Relaxed structures: amorphous Si61La23Al16 oxynitride with 30% N

A learned potential made each cell by melting and quenching, and set its density. DFT then relaxed only the atoms.

A cell of the glass (Al5La7N14O33Si18), relaxed in r2SCAN:
77
Lattice="10.1137 0 0 0 10.1137 0 0 0 10.1137" pbc="T T T"
O 3.5 3.476 0.005
Si 9.247 6.794 0.023
O 3.611 6.193 0.232
O 8.337 5.394 0.267
Si 3.256 4.709 0.946
N 6.116 8.743 1.148
O 5.133 1.217 1.445
N 7.9 0.996 1.534
O 9.828 6.872 1.598
N 1.606 4.674 1.652
Si 6.365 0.164 1.778
O 1.584 1.774 1.79
O 9.441 3.186 2.211
Si 1.015 3.169 2.344
O 4.217 4.856 2.267
O 2.11 7.371 2.331
Si 1.072 6.144 2.404
La 1.198 9.617 2.368
La 4.446 7.51 2.564
Si 8.166 2.232 2.744
O 3.384 9.72 2.764
La 8.221 5.341 2.86
O 6.963 3.27 2.999
Al 4.445 0.981 3.086
O 6.055 0.11 3.424
Al 4.954 4.079 3.699
O 6.083 5.516 3.788
N 0.416 5.835 3.945
O 4.316 2.443 3.962
O 1.192 3.207 3.993
O 8.691 1.574 4.18
O 7.734 7.278 4.226
O 0.219 8.91 4.454
Si 6.42 6.622 4.948
O 5.242 7.708 4.89
Si 0.642 4.436 4.992
La 7.731 9.519 5.023
O 4.174 4.722 5.231
O 2.549 7.012 5.335
O 2.481 0.379 5.36
Al 0.7 7.261 5.38
N 9.095 3.955 5.506
Si 8.694 2.222 5.846
Al 0.884 9.974 5.768
Si 3.091 5.637 6.072
La 3.113 2.5 6.182
N 1.74 4.627 6.24
O 9.496 6.515 6.338
N 9.894 1.117 6.547
N 7.238 1.832 6.522
N 6.864 5.938 6.456
Si 8.53 5.264 6.577
La 3.92 8.956 6.558
O 6.309 9.453 6.686
O 1.066 8.52 6.769
Si 6.271 0.82 7.467
N 4.042 6.17 7.488
N 4.602 1.147 7.586
Si 5.767 6.132 7.78
O 8.583 4.539 8.031
O 1.753 1.799 8.207
Si 0.286 1.129 8.258
Al 1.178 8.337 8.531
N 5.626 7.581 8.769
O 6.148 4.967 8.852
N 2.956 8.512 8.917
Si 3.889 7.146 9.013
N 6.946 0.254 9.094
O 0.422 9.816 9.056
O 9.317 1.856 9.242
O 0.393 6.902 9.19
Si 7.58 4.391 9.278
La 3.535 1.245 9.684
O 8.18 7.929 9.735
Si 6.689 8.65 9.661
Si 7.899 1.45 9.922
O 7.244 2.964 9.925

A cell of the glass (Al5La7N14O33Si18), relaxed in r2SCAN:
77
Lattice="10.1137 0 0 0 10.1137 0 0 0 10.1137" pbc="T T T"
N 1.23 6.429 0.059
O 1.419 3.68 0.248
Si 2.863 7.139 0.173
La 0.813 10.041 0.262
N 4.19 6.271 0.744
Si 6.939 9.406 0.747
Si 2.853 3.042 0.805
O 2.684 1.411 0.92
O 2.601 8.416 1.242
Si 7.429 4.913 1.343
Si 8.178 1.972 1.379
O 8.808 5.859 1.438
Si 0.092 6.678 1.364
N 5.868 8.446 1.615
O 9.81 1.592 1.721
O 10.08 8.269 1.704
Si 5.211 6.967 1.926
La 4.31 0.158 1.957
N 7.848 3.462 2.037
N 7.326 0.538 2.127
O 6.308 5.732 2.326
O 2.98 3.403 2.463
O 0.866 6.322 2.773
O 1.368 10.071 2.838
Al 1.358 8.216 2.863
Si 0.306 1.122 3.134
O 4.329 7.135 3.327
La 9.504 4.673 3.901
Si 7.517 0.35 3.975
Si 2.605 2.98 4.011
N 0.948 2.41 4.133
N 9.153 0.837 4.278
O 3.68 1.784 4.426
O 1.907 8.062 4.494
O 4.466 9.568 4.547
La 5.008 5.234 4.652
Al 3.631 8.027 4.712
O 7.279 9.037 4.822
N 6.399 1.396 4.856
O 2.765 4.2 5.017
O 7.525 3.983 5.103
Si 4.782 0.869 5.28
Si 0.136 1.49 5.456
O 6.706 6.567 5.603
Si 6.655 2.826 5.809
O 1.357 0.424 5.882
O 9.753 5.65 5.857
O 5.165 3.411 6.075
N 3.696 6.9 6.117
Si 6.916 8.07 6.127
La 1.296 6.96 6.664
O 4.716 0.875 6.927
N 9.85 1.858 7.052
O 8.266 7.893 7.14
N 5.686 8.398 7.318
O 7.218 2.837 7.356
Si 0.889 0.57 7.456
La 7.878 5.287 7.462
La 3.324 3.055 7.628
Si 4.484 7.177 7.575
O 7.592 0.209 7.747
O 1.951 4.957 8.025
Al 8.351 1.804 8.138
O 5.113 5.751 8.12
N 0.133 9.338 8.113
Al 5.786 10.051 8.093
Si 8.58 9.04 8.327
O 2.036 1.1 8.429
O 3.279 7.644 8.728
O 9.57 4.83 8.876
Si 0.989 4.902 9.334
N 4.078 3.461 9.847
Al 5 5.022 9.759
O 5.78 0.137 9.869
O 8.338 1.83 9.872
N 8.206 8.847 9.923
O 6.772 4.962 9.984

A cell of the glass (Al5La7N14O33Si18), relaxed in r2SCAN:
77
Lattice="10.1137 0 0 0 10.1137 0 0 0 10.1137" pbc="T T T"
N 7.215 2.805 0.037
Al 3.88 4.006 0.169
La 2.822 7.207 0.157
O 6.357 0.266 0.337
N 5.549 5.247 0.255
O 2.483 4.951 0.723
O 4.245 2.582 1.064
O 0.573 2.839 1.101
N 8.709 8.05 1.103
O 5.371 7.846 1.234
Si 0.451 1.201 1.288
Si 8.688 6.382 1.281
Al 1.105 4.398 1.716
O 0.078 5.872 1.689
Si 5.736 6.301 1.697
Al 5.751 9.508 1.747
N 8.982 0.722 1.792
Al 7.736 2.176 1.829
O 1.661 0.715 2.234
N 7.325 5.943 2.307
O 2.417 8.313 2.251
Si 8.614 9.219 2.332
O 4.23 0.252 2.454
Si 4.575 2.146 2.599
O 8.562 3.566 2.56
O 4.563 5.835 2.649
N 6.251 1.984 2.937
O 7.058 9.299 2.949
Si 2.682 9.78 2.904
O 1.612 4.581 3.374
Si 7.939 4.757 3.461
O 9.454 8.744 3.678
N 3.789 2.947 3.8
La 1.046 6.87 4.022
O 9.075 5.622 4.287
Si 2.338 3.511 4.447
Si 6.714 2.402 4.552
N 2.493 9.788 4.632
N 6.94 4.099 4.701
N 1.224 2.289 4.775
La 4.735 5.336 4.827
O 8.173 1.592 4.855
O 3.374 7.313 4.926
La 7.928 9.36 5.322
Si 1.83 0.964 5.636
Al 9.703 2.194 5.565
O 5.763 1.677 5.698
Si 3.361 8.704 5.701
N 2.674 4.531 5.782
O 6.354 7.003 5.828
O 0.334 0.684 6.409
O 0.057 7.262 6.437
N 4.891 9.297 6.361
La 8.323 5.511 6.464
O 3.174 1.247 6.607
O 9.199 3.437 6.677
Si 4.777 0.905 6.755
O 2.345 8.55 6.983
Si 5.825 7.959 7.088
Si 2.557 4.515 7.454
Si 1.276 7.441 7.5
O 7.313 8.539 7.519
O 2.001 6.047 7.893
O 1.577 3.45 8.134
O 5.329 1.332 8.244
O 6.672 4.788 8.213
N 4.92 7.125 8.218
O 7.951 1.015 8.408
N 3.974 4.419 8.455
Si 5.194 5.554 8.608
La 9.828 2.619 8.79
O 0.884 7.929 9
La 8.987 9.17 9.193
Si 6.619 1.373 9.274
Si 7.029 4.448 9.831
O 0.56 0.658 9.867
O 8.356 5.422 10.029

A cell of the glass (Al4La7N15O34Si20), relaxed in r2SCAN:
80
Lattice="10.266 0 0 0 10.266 0 0 0 10.266" pbc="T T T"
N 0.599 4.002 0.119
N 6.02 5.954 0.142
O 3.197 5.072 0.202
O 7.059 0.547 0.281
Si 3.897 9.776 0.261
Si 7.669 5.55 0.614
O 1.254 6.664 0.578
Si 10.113 2.452 0.689
Si 1.724 5.124 0.883
O 8.594 6.852 0.93
O 4.829 3.169 1.017
O 6.505 8.448 0.963
Al 0.717 9.504 1.005
O 0.539 0.994 1.14
Al 4.693 4.999 1.1
O 2.518 9.411 1.286
Si 6.45 9.982 1.523
N 4.768 10.187 1.716
O 7.639 4.657 1.926
O 9.617 2.881 2.217
O 9.929 8.741 2.219
Si 8.994 7.378 2.437
O 1.877 4.901 2.486
O 7.1 0.258 2.874
O 4.474 5.218 2.854
Al 3.521 9.523 2.887
Al 8.941 4.294 3.16
O 9.609 6.063 3.217
La 4.998 2.311 3.416
O 7.752 7.756 3.419
O 3.658 7.969 3.638
La 9.177 0.927 3.659
Si 3.033 4.881 3.668
O 7.652 3.16 3.949
O 3.211 3.334 4.138
O 3.544 0.259 4.386
La 5.971 7.306 4.669
O 9.833 4.216 4.849
O 1.236 8.179 4.944
N 2.726 5.875 5.04
Si 2.733 7.584 4.986
O 6.858 1.374 5.434
Si 7.084 3.001 5.447
O 5.733 3.833 5.649
La 10.101 6.511 5.704
N 9.84 1.611 5.778
Si 3.509 10.178 6.051
Si 9.72 3.234 6.183
N 6.727 8.999 6.214
N 3.645 8.444 6.261
O 7.59 6.512 6.424
O 8.071 3.469 6.646
Si 6.472 0.316 6.669
N 4.84 0.666 6.877
N 2.376 0.705 7.103
O 9.236 8.438 7.136
Si 7.675 8.004 7.184
La 2.683 4.727 7.333
N 0.213 4.078 7.469
O 4.629 6.361 7.602
La 0.03 0.307 7.664
O 7.474 0.713 7.944
Si 3.691 1.401 7.941
La 6.367 4.836 7.887
Si 3.694 7.694 7.91
N 2.144 7.095 8.15
N 4.045 3.077 8.352
O 7.036 7.712 8.686
O 10.085 6.242 8.785
Si 9.915 4.601 9.01
O 6.385 2.643 9.326
Si 0.968 7.266 9.332
Si 7.607 1.525 9.389
O 8.288 4.762 9.517
N 4.418 8.42 9.456
N 3.945 0.956 9.633
N 9.175 2.032 9.588
O 0.549 8.832 9.649
Si 4.768 2.482 9.799
Si 5.95 7.649 9.92

A cell of the glass (Al5La7N14O33Si18), relaxed in r2SCAN:
77
Lattice="10.1137 0 0 0 10.1137 0 0 0 10.1137" pbc="T T T"
O 10.084 2.966 0.274
N 7.864 4.772 0.421
Si 9.112 9.11 0.456
O 8.552 7.536 0.75
N 0.457 5.679 0.834
Si 6.134 5.025 0.97
La 4.035 8.002 1.027
Si 8.919 5.96 1.091
O 5.932 6.659 1.133
O 7.303 1.877 1.162
O 2.274 2.598 1.438
La 5.066 2.176 1.758
O 1.9 7.695 1.775
O 3.075 5.45 1.984
Si 1.577 6.118 2.007
O 9.139 9.662 2.034
N 5.526 4.434 2.466
O 5.238 9.798 2.519
O 8.558 5.857 2.73
La 7.161 8.207 2.823
La 8.684 1.7 3.005
Si 2.31 2.256 3.068
N 2.808 0.657 3.164
Si 4.062 4.778 3.218
N 0.974 5.972 3.626
La 1.144 8.924 3.622
O 0.818 2.524 3.777
N 3.389 3.318 3.848
Si 4.181 10.007 3.825
O 3.652 8.456 4.011
O 6.753 2.241 4.082
Si 9.432 6.175 4.078
O 9.137 7.754 4.32
O 7.512 9.974 4.382
N 3.7 5.78 4.618
O 6.261 7.52 4.847
O 0.101 0.383 4.88
Si 2.036 5.905 4.977
Si 6.504 0.978 5.054
Al 4.552 7.362 5.123
N 4.906 0.506 5.244
Si 0.667 1.807 5.347
O 9.1 5.422 5.438
Al 3.09 3.442 5.764
O 1.574 7.302 5.76
O 2.15 1.928 5.981
O 1.618 4.629 5.957
N 9.538 2.636 6.169
La 7.925 8.446 6.334
O 7.25 1.018 6.586
Al 9.931 4.383 6.574
N 3.923 7.804 6.784
Si 2.281 7.79 7.199
Si 8.637 1.677 7.261
O 4.03 3.498 7.262
O 1.841 9.349 7.483
O 9.609 0.388 7.609
La 3.975 0.766 7.681
O 6.482 7.63 7.77
Si 4.924 7.541 8.131
N 9.721 4.685 8.34
O 1.758 6.776 8.319
Si 0.855 0.08 8.6
N 8.056 2.368 8.726
Al 4.072 4.449 8.773
O 4.412 6.173 8.856
N 1.868 1.41 8.996
O 4.454 8.796 9.106
Al 1.026 5.466 9.184
O 2.309 4.124 9.414
O 5.567 1.243 9.47
Si 8.859 3.728 9.463
Si 7.16 1.269 9.76
N 0.406 9.175 9.788
O 7.795 9.863 9.852
Si 1.57 2.692 10.034
O 5.252 4.054 10.045

A cell of the glass (Al5La7N14O33Si18), relaxed in r2SCAN:
77
Lattice="10.1137 0 0 0 10.1137 0 0 0 10.1137" pbc="T T T"
N 1.289 3.882 0.181
La 5.225 0.116 0.28
O 4.912 7.504 0.298
Si 9.971 4.809 0.601
La 2.309 7.112 0.575
O 2.653 9.494 0.675
Al 3.17 3.25 0.855
O 0.154 6.372 1.186
Si 8.254 9.908 1.575
O 9.408 0.943 1.733
O 2.135 1.669 1.751
N 8.992 4.3 1.883
Al 5.399 6.979 1.973
Si 2.803 0.166 2.109
O 6.902 6.067 2.158
O 4.15 3.748 2.269
Al 8.745 6.477 2.274
N 8.721 8.461 2.31
O 3.822 6.264 2.41
O 6.929 0.432 2.465
N 4.393 0.478 2.481
La 6.85 3.759 2.459
O 5.677 8.283 3.061
O 1.789 4.622 3.151
O 2.222 9.115 3.165
La 0.324 2.646 3.263
Si 3.404 4.879 3.272
Si 5.626 9.863 3.331
Si 9.095 8.466 3.95
O 9.179 6.812 4.083
O 0.174 9.434 4.528
O 8.883 3.953 4.656
Si 1.792 9.188 4.764
N 3.736 4.966 4.915
N 6.36 4.087 5.014
O 7.896 8.943 5.005
N 5.647 0.039 5.071
O 4.278 2.341 5.134
O 7.831 1.657 5.402
N 2.654 0.333 5.47
O 0.888 2.613 5.529
La 1.084 5.199 5.525
Si 7.758 3.301 5.603
Si 4.754 3.83 5.618
Si 7.242 0.163 5.741
Si 4.246 0.835 5.7
O 1.821 7.928 5.83
La 7.191 6.339 5.932
Al 1.597 1.45 6.611
O 9.337 6.261 6.72
O 7.878 3.89 7.14
O 7.615 10.095 7.306
O 4.416 0.923 7.376
N 4.795 3.574 7.367
Al 1.778 8.476 7.568
O 1.115 0.04 7.693
O 1.6 5.224 7.722
N 5.511 6.209 7.9
Si 3.936 2.298 8.137
N 2.249 2.541 8.058
Si 9.462 6.641 8.294
O 8.163 7.682 8.334
O 3.311 7.982 8.432
O 5.828 8.816 8.432
Si 5.114 4.721 8.605
Si 7.464 9.107 8.604
Si 4.867 7.505 8.709
O 0.662 7.554 8.658
Si 8.044 3.93 8.784
Si 2.138 4.168 8.772
N 9.101 5.238 9.234
O 8.73 2.574 9.269
O 6.505 4.144 9.427
N 3.641 4.653 9.578
La 0.43 1.319 9.738
O 4.2 2.1 9.788
N 7.695 9.815 10.083
